Relaxed surfaces of Si (P-31m)

Miller indices refer to the conventional cell with roughly a = 6.7 Å, c = 27.7 Å. A slab's termination, or an adsorbate's site, needn't be the most stable one. Unless it was free, the lattice is the bulk crystal's, which may come from another functional.

A (21-30) slab (Si250), relaxed in r2SCAN with the first 99 atoms held:
250
Lattice="17.4785 0 0 0 28.1666 0 0 0 24.3725" pbc="T T F"
Si 0.238 16.707 10.382
Si 6.242 1.182 10.536
Si 12.059 1.977 10.54
Si 12.047 4.333 10.544
Si 6.242 8.435 10.536
Si 6.242 10.878 10.536
Si 6.242 17.289 10.536
Si 6.242 19.732 10.536
Si 12.138 20.674 10.512
Si 12.108 23.033 10.523
Si 0.399 23.833 10.521
Si 0.409 26.189 10.53
Si 6.242 26.985 10.536
Si 0.448 5.133 10.564
Si 0.472 7.493 10.585
Si 11.845 11.459 10.614
Si 15.859 11.459 11.025
Si 15.816 1.977 11.248
Si 15.818 4.333 11.235
Si 4.169 5.133 11.216
Si 4.175 7.493 11.185
Si 9.988 1.17 11.257
Si 9.988 7.948 11.257
Si 9.988 10.191 11.257
Si 9.988 12.905 11.257
Si 9.988 15.261 11.257
Si 9.988 17.975 11.257
Si 9.988 20.219 11.257
Si 15.8 20.674 11.33
Si 15.806 23.033 11.298
Si 4.157 23.833 11.28
Si 4.16 26.189 11.267
Si 9.988 26.996 11.257
Si 4.117 16.707 11.489
Si 8.13 16.707 11.901
Si 2.025 20.674 11.93
Si 13.733 1.182 11.978
Si 2.088 1.977 11.984
Si 2.098 4.333 11.993
Si 7.867 5.133 11.992
Si 7.837 7.493 12.002
Si 13.733 8.435 11.978
Si 13.733 10.878 11.978
Si 13.733 17.289 11.978
Si 13.733 19.732 11.978
Si 2.049 23.033 11.951
Si 7.929 23.833 11.97
Si 7.916 26.189 11.975
Si 13.733 26.985 11.978
Si 2.259 11.459 12.133
Si 11.474 16.707 12.544
Si 0 1.182 12.699
Si 5.817 1.977 12.702
Si 5.804 4.333 12.706
Si 11.684 5.133 12.726
Si 11.708 7.493 12.747
Si 0 8.435 12.699
Si 0 10.878 12.699
Si 0 17.289 12.699
Si 0 19.732 12.699
Si 5.896 20.674 12.675
Si 5.866 23.033 12.685
Si 11.635 23.833 12.684
Si 11.645 26.189 12.693
Si 0 26.985 12.699
Si 5.603 11.459 12.776
Si 9.616 11.459 13.188
Si 15.412 7.493 13.347
Si 3.745 1.17 13.42
Si 9.573 1.977 13.41
Si 9.576 4.333 13.397
Si 15.406 5.133 13.379
Si 3.745 7.948 13.42
Si 3.745 10.191 13.42
Si 3.745 12.905 13.42
Si 3.745 15.261 13.42
Si 3.745 17.975 13.42
Si 3.745 20.219 13.42
Si 15.393 23.833 13.442
Si 15.396 26.189 13.429
Si 3.745 26.996 13.42
Si 9.558 20.674 13.492
Si 9.564 23.033 13.461
Si 15.353 16.707 13.652
Si 7.491 1.182 14.14
Si 13.324 1.977 14.147
Si 7.491 8.435 14.14
Si 7.491 10.878 14.14
Si 1.888 16.707 14.063
Si 7.491 17.289 14.14
Si 7.491 19.732 14.14
Si 13.261 20.674 14.092
Si 13.285 23.033 14.113
Si 1.686 23.833 14.133
Si 1.674 26.189 14.137
Si 7.491 26.985 14.14
Si 13.334 4.333 14.156
Si 1.625 5.133 14.154
Si 1.595 7.493 14.165
Si 0.448 8.006 6.867
Si 6.123 20.284 6.851
Si 5.731 1.228 6.983
Si 6.18 11.076 6.997
Si 11.515 23.041 6.984
Si 17.302 26.217 6.975
Si 11.317 4.174 7.097
Si 4.539 12.753 7.153
Si 16.626 6.095 7.261
Si 10.489 2.095 7.53
Si 4.963 9.111 7.502
Si 5.158 18.257 7.512
Si 10.786 20.874 7.541
Si 16.43 24.098 7.478
Si 4.849 27.296 7.478
Si 13.705 4.263 7.61
Si 2.813 7.862 7.566
Si 8.482 10.926 7.614
Si 17.362 16.425 7.64
Si 14.1 23.101 7.612
Si 2.586 26.253 7.579
Si 8.255 1.119 7.652
Si 8.563 19.819 7.663
Si 16.89 9.878 7.823
Si 3.494 16.628 7.861
Si 6.72 5.165 8.014
Si 0.983 20.546 8.025
Si 6.673 23.609 8.04
Si 14.209 2.117 8.076
Si 2.95 5.554 8.059
Si 5.058 14.866 8.123
Si 12.526 26.716 8.057
Si 0.82 4.666 8.239
Si 8.532 8.716 8.188
Si 14.397 20.879 8.178
Si 2.805 24.012 8.151
Si 8.552 27.056 8.19
Si 12.301 0.84 8.336
Si 6.559 7.533 8.347
Si 6.655 16.628 8.323
Si 12.703 17.11 8.291
Si 8.822 17.541 8.293
Si 0.788 22.861 8.331
Si 6.54 25.917 8.328
Si 12.709 10.927 8.434
Si 0.812 11.668 8.369
Si 12.514 19.511 8.381
Si 0.739 2.298 8.467
Si 15.062 11.049 8.764
Si 16.364 7.797 8.941
Si 12.439 8.707 8.894
Si 4.566 11.142 8.938
Si 16.191 1.247 9.021
Si 4.654 2.026 8.975
Si 4.742 4.416 9.013
Si 10.409 5.139 9.019
Si 10.407 7.528 8.999
Si 16.213 17.913 9.01
Si 4.68 20.51 8.991
Si 10.429 23.735 9.025
Si 16.286 27.02 8.989
Si 16.399 20.177 9.077
Si 4.666 22.942 9.076
Si 10.492 26.106 9.077
Si 16.46 12.847 9.318
Si 16.259 15.154 9.313
Si 10.638 16.643 9.386
Si 2.49 1.282 9.705
Si 8.238 4.471 9.715
Si 2.485 19.78 9.728
Si 8.239 23.071 9.714
Si 14.136 26.258 9.736
Si 8.307 2.071 9.84
Si 14.101 5.123 9.778
Si 14.179 7.486 9.799
Si 14.455 16.64 9.833
Si 8.251 20.726 9.83
Si 14.174 23.899 9.849
Si 2.477 27.043 9.814
Si 2.463 8.41 9.856
Si 2.399 10.796 9.868
Si 2.487 17.362 9.872
Si 8.48 11.439 9.964
Si 13.504 11.098 14.389
Si 5.308 16.554 14.633
Si 11.028 17.376 14.788
Si 11.173 1.226 14.938
Si 16.909 2.056 14.915
Si 17.013 4.43 14.905
Si 11.305 8.249 14.887
Si 11.101 10.617 14.894
Si 11.195 19.796 14.936
Si 17.036 20.672 14.866
Si 17.066 23.047 14.907
Si 5.336 23.841 14.884
Si 5.378 26.213 14.921
Si 11.15 27.02 14.883
Si 5.253 5.236 14.955
Si 5.431 7.58 15.001
Si 16.859 11.16 14.969
Si 14.911 14.988 15.167
Si 3.276 11.528 15.32
Si 15.044 12.657 15.382
Si 13.225 16.638 15.426
Si 9.001 5.254 15.634
Si 9.172 7.661 15.6
Si 15.059 27.199 15.638
Si 3.306 2.225 15.695
Si 15.165 7.507 15.702
Si 14.929 18.129 15.668
Si 3.442 21.05 15.674
Si 9.279 24.121 15.655
Si 14.865 1.355 15.815
Si 3.112 4.653 15.831
Si 12.934 6.8 15.831
Si 15.046 9.852 15.76
Si 1.509 19.712 15.812
Si 7.306 22.923 15.776
Si 13.058 26.03 15.808
Si 9.08 26.435 15.842
Si 1.304 1.055 15.857
Si 7.014 4.116 15.897
Si 14.884 20.4 15.852
Si 3.245 23.361 15.889
Si 8.979 17.311 15.987
Si 16.526 16.521 16.075
Si 4.229 17.842 16.145
Si 5.164 10.509 16.243
Si 2.196 8.638 16.337
Si 8.944 9.978 16.259
Si 1.763 17.448 16.328
Si 5.401 19.844 16.302
Si 7.665 20.701 16.335
Si 7.355 1.881 16.381
Si 10.647 3.849 16.448
Si 7.257 11.621 16.398
Si 13.345 23.792 16.358
Si 1.614 26.969 16.354
Si 5.075 0.883 16.513
Si 12.91 4.61 16.549
Si 1.263 10.866 16.507
Si 11.061 22.795 16.469
Si 16.825 25.873 16.483
Si 1.34 6.514 16.575
Si 16.565 5.79 16.834
Si 10.212 20.664 16.943
Si 15.974 23.738 16.941
Si 4.225 26.919 16.925
Si 9.882 1.737 16.971
Si 4.495 8.451 17.002
Si 13.824 11.445 17.005

A (21-30) slab (Si250), relaxed in r2SCAN with the first 99 atoms held:
250
Lattice="17.4785 0 0 0 28.1666 0 0 0 24.3725" pbc="T T F"
Si 0.238 16.707 10.382
Si 6.242 1.182 10.536
Si 12.059 1.977 10.54
Si 12.047 4.333 10.544
Si 6.242 8.435 10.536
Si 6.242 10.878 10.536
Si 6.242 17.289 10.536
Si 6.242 19.732 10.536
Si 12.138 20.674 10.512
Si 12.108 23.033 10.523
Si 0.399 23.833 10.521
Si 0.409 26.189 10.53
Si 6.242 26.985 10.536
Si 0.448 5.133 10.564
Si 0.472 7.493 10.585
Si 11.845 11.459 10.614
Si 15.859 11.459 11.025
Si 15.816 1.977 11.248
Si 15.818 4.333 11.235
Si 4.169 5.133 11.216
Si 4.175 7.493 11.185
Si 9.988 1.17 11.257
Si 9.988 7.948 11.257
Si 9.988 10.191 11.257
Si 9.988 12.905 11.257
Si 9.988 15.261 11.257
Si 9.988 17.975 11.257
Si 9.988 20.219 11.257
Si 15.8 20.674 11.33
Si 15.806 23.033 11.298
Si 4.157 23.833 11.28
Si 4.16 26.189 11.267
Si 9.988 26.996 11.257
Si 4.117 16.707 11.489
Si 8.13 16.707 11.901
Si 2.025 20.674 11.93
Si 13.733 1.182 11.978
Si 2.088 1.977 11.984
Si 2.098 4.333 11.993
Si 7.867 5.133 11.992
Si 7.837 7.493 12.002
Si 13.733 8.435 11.978
Si 13.733 10.878 11.978
Si 13.733 17.289 11.978
Si 13.733 19.732 11.978
Si 2.049 23.033 11.951
Si 7.929 23.833 11.97
Si 7.916 26.189 11.975
Si 13.733 26.985 11.978
Si 2.259 11.459 12.133
Si 11.474 16.707 12.544
Si 0 1.182 12.699
Si 5.817 1.977 12.702
Si 5.804 4.333 12.706
Si 11.684 5.133 12.726
Si 11.708 7.493 12.747
Si 0 8.435 12.699
Si 0 10.878 12.699
Si 0 17.289 12.699
Si 0 19.732 12.699
Si 5.896 20.674 12.675
Si 5.866 23.033 12.685
Si 11.635 23.833 12.684
Si 11.645 26.189 12.693
Si 0 26.985 12.699
Si 5.603 11.459 12.776
Si 9.616 11.459 13.188
Si 15.412 7.493 13.347
Si 3.745 1.17 13.42
Si 9.573 1.977 13.41
Si 9.576 4.333 13.397
Si 15.406 5.133 13.379
Si 3.745 7.948 13.42
Si 3.745 10.191 13.42
Si 3.745 12.905 13.42
Si 3.745 15.261 13.42
Si 3.745 17.975 13.42
Si 3.745 20.219 13.42
Si 15.393 23.833 13.442
Si 15.396 26.189 13.429
Si 3.745 26.996 13.42
Si 9.558 20.674 13.492
Si 9.564 23.033 13.461
Si 15.353 16.707 13.652
Si 7.491 1.182 14.14
Si 13.324 1.977 14.147
Si 7.491 8.435 14.14
Si 7.491 10.878 14.14
Si 1.888 16.707 14.063
Si 7.491 17.289 14.14
Si 7.491 19.732 14.14
Si 13.261 20.674 14.092
Si 13.285 23.033 14.113
Si 1.686 23.833 14.133
Si 1.674 26.189 14.137
Si 7.491 26.985 14.14
Si 13.334 4.333 14.156
Si 1.625 5.133 14.154
Si 1.595 7.493 14.165
Si 0.414 7.979 6.869
Si 6.136 20.305 6.852
Si 5.729 1.239 6.987
Si 6.165 11.075 6.995
Si 11.512 23.038 6.984
Si 17.309 26.223 6.993
Si 11.343 4.198 7.075
Si 4.529 12.755 7.153
Si 16.621 6.049 7.308
Si 10.509 2.117 7.516
Si 4.945 9.11 7.508
Si 5.15 18.284 7.507
Si 10.786 20.87 7.539
Si 16.431 24.104 7.48
Si 4.844 27.306 7.473
Si 8.27 1.135 7.65
Si 13.748 4.273 7.613
Si 2.789 7.849 7.575
Si 8.47 10.927 7.615
Si 14.098 23.101 7.608
Si 2.577 26.259 7.588
Si 17.373 16.426 7.658
Si 8.564 19.817 7.66
Si 16.883 9.868 7.819
Si 3.491 16.64 7.841
Si 6.709 5.166 8.025
Si 0.976 20.547 8.027
Si 14.246 2.117 8.089
Si 2.916 5.54 8.079
Si 5.049 14.878 8.104
Si 6.667 23.621 8.06
Si 2.798 24.019 8.149
Si 12.527 26.732 8.079
Si 8.524 8.717 8.19
Si 14.392 20.877 8.168
Si 8.56 27.067 8.179
Si 12.318 0.863 8.329
Si 0.781 2.193 8.278
Si 0.813 4.593 8.265
Si 6.549 7.534 8.347
Si 6.639 16.638 8.311
Si 12.683 17.104 8.26
Si 8.81 17.536 8.283
Si 0.785 22.861 8.327
Si 6.542 25.935 8.324
Si 12.712 10.926 8.436
Si 0.801 11.659 8.373
Si 12.511 19.506 8.377
Si 15.062 11.044 8.764
Si 12.431 8.705 8.892
Si 4.564 11.145 8.94
Si 16.232 1.256 9.027
Si 4.642 2.019 8.983
Si 4.727 4.409 9.011
Si 10.415 5.134 9.008
Si 10.399 7.526 8.998
Si 16.356 7.786 8.951
Si 16.206 17.915 9.016
Si 4.676 20.508 8.991
Si 10.432 23.739 9.022
Si 16.284 27.033 8.997
Si 16.392 20.179 9.073
Si 4.654 22.942 9.076
Si 10.489 26.109 9.077
Si 16.454 12.851 9.319
Si 16.247 15.16 9.317
Si 10.63 16.643 9.384
Si 2.468 1.291 9.7
Si 8.241 4.469 9.713
Si 2.477 19.776 9.723
Si 8.245 23.07 9.714
Si 14.145 26.254 9.74
Si 8.306 2.069 9.842
Si 14.101 5.121 9.787
Si 14.168 7.482 9.803
Si 14.431 16.652 9.816
Si 8.252 20.724 9.827
Si 14.173 23.896 9.848
Si 2.476 27.054 9.824
Si 2.46 8.415 9.859
Si 2.399 10.796 9.868
Si 2.487 17.356 9.866
Si 8.48 11.44 9.965
Si 13.487 11.063 14.377
Si 5.283 16.599 14.68
Si 11.008 17.379 14.785
Si 11.171 1.23 14.943
Si 16.916 2.047 14.919
Si 17.012 4.42 14.905
Si 11.304 8.229 14.892
Si 11.09 10.597 14.905
Si 11.188 19.8 14.932
Si 17.021 20.667 14.861
Si 17.062 23.042 14.906
Si 5.376 23.866 14.879
Si 5.376 26.231 14.927
Si 11.15 27.02 14.887
Si 5.26 5.228 14.957
Si 5.433 7.572 14.999
Si 16.788 11.149 14.959
Si 14.811 14.969 15.119
Si 3.311 11.54 15.326
Si 14.978 12.65 15.381
Si 13.181 16.63 15.423
Si 9.001 5.233 15.635
Si 9.169 7.642 15.601
Si 14.905 18.1 15.638
Si 15.046 27.164 15.642
Si 3.306 2.206 15.701
Si 15.157 7.486 15.702
Si 3.507 20.927 15.746
Si 9.271 24.111 15.666
Si 14.868 1.329 15.796
Si 3.116 4.637 15.824
Si 12.929 6.767 15.836
Si 15.003 9.826 15.773
Si 1.499 19.738 15.802
Si 14.879 20.374 15.849
Si 7.311 22.889 15.756
Si 3.297 23.249 15.77
Si 13.034 26.002 15.825
Si 9.075 26.427 15.831
Si 1.301 1.048 15.881
Si 7.01 4.112 15.928
Si 8.97 17.298 15.989
Si 4.252 18.003 16.156
Si 2.226 8.574 16.34
Si 8.939 9.953 16.258
Si 5.179 10.49 16.257
Si 1.278 10.772 16.336
Si 16.346 16.401 16.279
Si 1.883 17.527 16.302
Si 7.524 20.659 16.305
Si 7.351 1.872 16.383
Si 7.263 11.609 16.405
Si 13.3 23.753 16.365
Si 1.608 26.96 16.357
Si 5.072 0.872 16.53
Si 10.642 3.82 16.459
Si 11.005 22.746 16.468
Si 16.818 25.853 16.497
Si 12.907 4.579 16.557
Si 1.344 6.453 16.576
Si 16.56 5.773 16.84
Si 10.071 20.647 16.877
Si 15.957 23.719 16.94
Si 4.219 26.911 16.934
Si 9.867 1.713 16.982
Si 4.517 8.431 17.022
Si 13.74 11.426 16.98
Si 5.209 19.905 17.117

A (10-12) slab (Si100), relaxed in r2SCAN:
100
Lattice="6.6062 0 0 0 30.402 0 0 0 24.1502" pbc="T T F"
Si 1.105 4.018 6.754
Si 1.437 24.164 7.251
Si 4.457 1.933 7.441
Si 2.892 5.252 7.437
Si 1.921 21.825 7.449
Si 3.258 7.512 7.452
Si 3.076 27.96 7.621
Si 2.206 2.14 7.737
Si 3.085 25.618 7.715
Si 1.62 9.182 7.819
Si 2.595 15.074 7.908
Si 5.498 18.211 8.261
Si 3.993 21.963 8.347
Si 5.183 8.453 8.45
Si 4.499 4.011 8.536
Si 5.099 28.518 8.602
Si 3.483 17.109 8.655
Si 4.549 24.164 8.714
Si 0.078 4.804 8.784
Si 5.352 0.416 9.021
Si 0.103 24.923 8.993
Si 4.397 13.943 9.1
Si 0.316 14.682 9.204
Si 1.012 1.022 9.35
Si 3.388 9.805 9.287
Si 5.408 20.381 9.344
Si 0.968 21.375 9.577
Si 0 7.017 9.712
Si 2.35 7.667 9.714
Si 0.035 27.156 9.701
Si 2.266 27.898 9.896
Si 6.529 16.916 9.964
Si 1.134 3.282 10.24
Si 3.426 11.973 10.239
Si 2.042 17.886 10.272
Si 3.325 4.109 10.606
Si 1.058 23.5 10.584
Si 1.455 13.316 10.765
Si 3.301 24.205 10.766
Si 2.176 30.033 10.874
Si 2.144 20.05 11.136
Si 4.351 0.401 11.164
Si 3.415 14.543 11.162
Si 3.256 6.355 11.466
Si 4.399 20.639 11.474
Si 3.29 26.456 11.468
Si 5.556 6.87 11.833
Si 5.5 27.199 11.806
Si 3.261 16.681 11.877
Si 4.368 2.561 12.053
Si 5.542 17.075 12.097
Si 0.042 2.955 12.274
Si 4.354 12.766 12.317
Si 4.41 22.839 12.345
Si 0.047 13.28 12.684
Si 0.013 23.582 12.682
Si 5.51 29.399 12.676
Si 6.494 5.092 12.988
Si 5.559 19.235 12.986
Si 1.159 29.988 13.015
Si 1.127 20.005 13.276
Si 1.848 6.319 13.385
Si 0.002 25.833 13.384
Si 6.585 15.527 13.544
Si 2.245 26.538 13.566
Si 1.261 1.749 13.878
Si 6.484 7.663 13.911
Si 2.169 16.353 13.91
Si 3.38 2.72 14.186
Si 1.038 22.14 14.254
Si 0.953 11.969 14.436
Si 3.303 12.618 14.438
Si 3.268 22.881 14.449
Si 2.335 28.663 14.573
Si 2.291 18.613 14.8
Si 4.501 29.657 14.807
Si 2.988 4.954 14.946
Si 6.521 9.831 14.863
Si 5.513 5.693 15.051
Si 4.558 19.219 15.129
Si 3.2 25.115 15.158
Si 3.225 14.831 15.366
Si 5.361 25.874 15.436
Si 6.426 2.527 15.495
Si 4.811 21.519 15.548
Si 5.41 15.625 15.614
Si 4.726 11.182 15.701
Si 5.917 28.075 15.803
Si 4.411 1.424 15.889
Si 0.708 4.561 16.242
Si 1.683 10.453 16.331
Si 1.097 17.496 16.414
Si 0.218 24.419 16.436
Si 0.227 22.078 16.529
Si 0.045 12.124 16.698
Si 0.411 14.384 16.714
Si 5.453 17.703 16.709
Si 1.382 28.212 16.701
Si 1.866 25.873 16.899
Si 2.198 15.618 17.396

A (10-11) slab (Si100), relaxed in r2SCAN with the first 39 atoms held:
100
Lattice="6.6062 0 0 3.3031 28.7417 0 0 0 24.9429" pbc="T T F"
Si 1.138 5.458 10.454
Si 7.717 24.526 10.501
Si 6.606 15.424 10.598
Si 3.303 6.368 10.704
Si 3.303 25.317 10.661
Si 6.606 17.819 11.084
Si 3.303 27.611 11.127
Si 3.303 8.762 11.191
Si 2.165 18.729 11.334
Si 5.496 28.402 11.288
Si 5.623 9.291 11.507
Si 2.179 1.969 11.757
Si 8.787 21.047 11.777
Si 4.362 2.753 11.916
Si 4.393 21.842 11.881
Si 4.33 5.065 12.386
Si 4.399 24.148 12.361
Si 6.606 5.511 12.476
Si 3.303 15.045 12.467
Si 6.606 24.926 12.528
Si 7.589 14.434 12.551
Si 6.606 7.71 12.923
Si 3.303 17.439 12.953
Si 6.606 27.243 12.998
Si 5.468 18.375 13.078
Si 8.813 28.024 13.148
Si 1.966 8.952 13.175
Si 6.606 10.369 13.463
Si 5.517 1.593 13.606
Si 5.484 20.681 13.575
Si 1.122 2.366 13.82
Si 7.696 21.454 13.789
Si 6.606 12.678 13.932
Si 4.64 14.095 14.22
Si 7.702 23.766 14.247
Si 1.138 4.673 14.317
Si 3.303 5.609 14.442
Si 3.303 24.547 14.397
Si 6.606 15.338 14.472
Si 4.248 15.233 6.948
Si 2.246 19.264 7.056
Si 9.058 25.862 7.224
Si 3.154 7.889 7.373
Si 1.899 2.832 7.608
Si 6.349 15.952 7.639
Si 6.855 18.254 7.792
Si 3.326 27.921 7.793
Si 1.926 0.495 7.92
Si 4.68 9.56 7.942
Si 3.175 11.285 7.911
Si 4.316 22.553 8.242
Si 9.004 21.25 8.284
Si 3.895 3.653 8.51
Si 4.208 6.031 8.532
Si 4.337 24.944 8.51
Si 3.481 13.55 8.557
Si 8.133 15.001 8.729
Si 6.811 25.715 8.659
Si 3.377 16.384 8.813
Si 2.361 9.437 9.12
Si 3.199 18.666 9.214
Si 6.259 6.76 9.282
Si 6.576 9.069 9.312
Si 6.614 27.976 9.267
Si 5.491 19.136 9.437
Si 5.433 0.178 9.481
Si 5.478 2.514 9.839
Si 1.188 3.144 9.897
Si 5.561 21.44 9.851
Si 7.739 22.212 10.022
Si 4.326 14.886 10.353
Si 3.36 8.018 14.878
Si 5.674 8.623 14.853
Si 3.351 26.85 14.896
Si 2.214 17.968 14.989
Si 6.499 17.591 15.053
Si 5.584 27.561 15.109
Si 2.333 20.237 15.392
Si 2.295 1.129 15.475
Si 4.446 21.104 15.606
Si 4.452 2.06 15.698
Si 2.934 14.55 15.703
Si 7.391 13.701 16
Si 4.276 4.395 16.154
Si 6.403 5.33 16.234
Si 4.234 23.341 16.247
Si 3.54 16.686 16.397
Si 6.649 24.106 16.383
Si 8.479 27.611 16.518
Si 2.194 7.151 16.699
Si 6.572 7.588 16.794
Si 5.765 19.634 16.86
Si 6.555 26.431 16.931
Si 0.769 1.825 17.045
Si 7.633 21.06 17.086
Si 5.642 17.321 17.324
Si 1.326 4.063 17.358
Si 5.315 0.943 17.634
Si 8.5 23.13 17.695
Si 3.115 5.354 18.002

A (10-10) slab (Si100), relaxed in r2SCAN:
100
Lattice="6.6062 0 0 0 28.1666 0 0 0 23.3831" pbc="T T F"
Si 4.431 7.683 6.4
Si 2.175 20.484 6.4
Si 2.081 4.601 6.577
Si 4.526 23.566 6.577
Si 0.045 1.16 7.014
Si 6.562 27.007 7.014
Si 2.433 11.637 7.141
Si 4.173 16.529 7.141
Si 1.981 2.383 7.308
Si 4.154 5.547 7.297
Si 2.452 22.62 7.297
Si 4.625 25.784 7.308
Si 6.39 8.513 7.411
Si 0.216 19.653 7.411
Si 0.329 10.797 7.671
Si 6.277 17.37 7.671
Si 3.46 7.813 8.638
Si 3.147 20.353 8.638
Si 1.093 4.994 8.718
Si 3.262 10.121 8.748
Si 3.344 18.045 8.748
Si 5.513 23.173 8.718
Si 3.31 1.167 8.765
Si 5.453 2.033 8.784
Si 5.468 4.369 8.841
Si 1.139 23.797 8.841
Si 1.154 26.134 8.784
Si 3.297 27 8.765
Si 1.152 7.337 8.852
Si 5.146 11.459 8.946
Si 1.46 16.708 8.946
Si 5.454 20.83 8.852
Si 3.214 12.897 9.091
Si 3.393 15.269 9.091
Si 2.33 11.264 10.593
Si 4.276 16.903 10.593
Si 6.597 1.177 10.689
Si 2.214 1.934 10.723
Si 2.219 4.279 10.658
Si 4.495 7.42 10.72
Si 0.026 10.697 10.702
Si 6.58 17.469 10.702
Si 2.111 20.746 10.72
Si 4.387 23.888 10.658
Si 4.393 26.233 10.723
Si 0.009 26.99 10.689
Si 4.43 5.076 10.824
Si 0.084 8.297 10.758
Si 6.522 19.87 10.758
Si 2.176 23.09 10.824
Si 1.127 5.076 12.559
Si 3.387 8.297 12.626
Si 3.219 19.87 12.626
Si 5.479 23.09 12.559
Si 3.294 1.177 12.694
Si 5.517 1.934 12.66
Si 5.522 4.279 12.725
Si 1.192 7.42 12.663
Si 3.329 10.697 12.681
Si 3.277 17.469 12.681
Si 5.414 20.746 12.663
Si 1.084 23.888 12.725
Si 1.09 26.233 12.66
Si 3.313 26.99 12.694
Si 5.633 11.264 12.79
Si 0.973 16.903 12.79
Si 6.517 12.897 14.292
Si 0.089 15.269 14.292
Si 1.843 11.459 14.437
Si 4.763 16.708 14.437
Si 2.165 4.369 14.542
Si 4.455 7.337 14.531
Si 2.151 20.83 14.531
Si 4.442 23.797 14.542
Si 0.006 1.167 14.619
Si 2.15 2.033 14.599
Si 6.565 10.121 14.635
Si 0.041 18.045 14.635
Si 4.457 26.134 14.599
Si 6.6 27 14.619
Si 4.396 4.994 14.665
Si 0.156 7.813 14.745
Si 6.45 20.353 14.745
Si 2.21 23.173 14.665
Si 3.632 10.797 15.712
Si 2.974 17.37 15.712
Si 3.087 8.513 15.973
Si 3.519 19.653 15.973
Si 5.284 2.383 16.075
Si 0.851 5.547 16.086
Si 5.755 22.62 16.086
Si 1.322 25.784 16.075
Si 5.736 11.637 16.242
Si 0.87 16.529 16.242
Si 3.348 1.16 16.369
Si 3.259 27.007 16.369
Si 5.384 4.601 16.806
Si 1.222 23.566 16.806
Si 1.128 7.683 16.983
Si 5.478 20.484 16.983
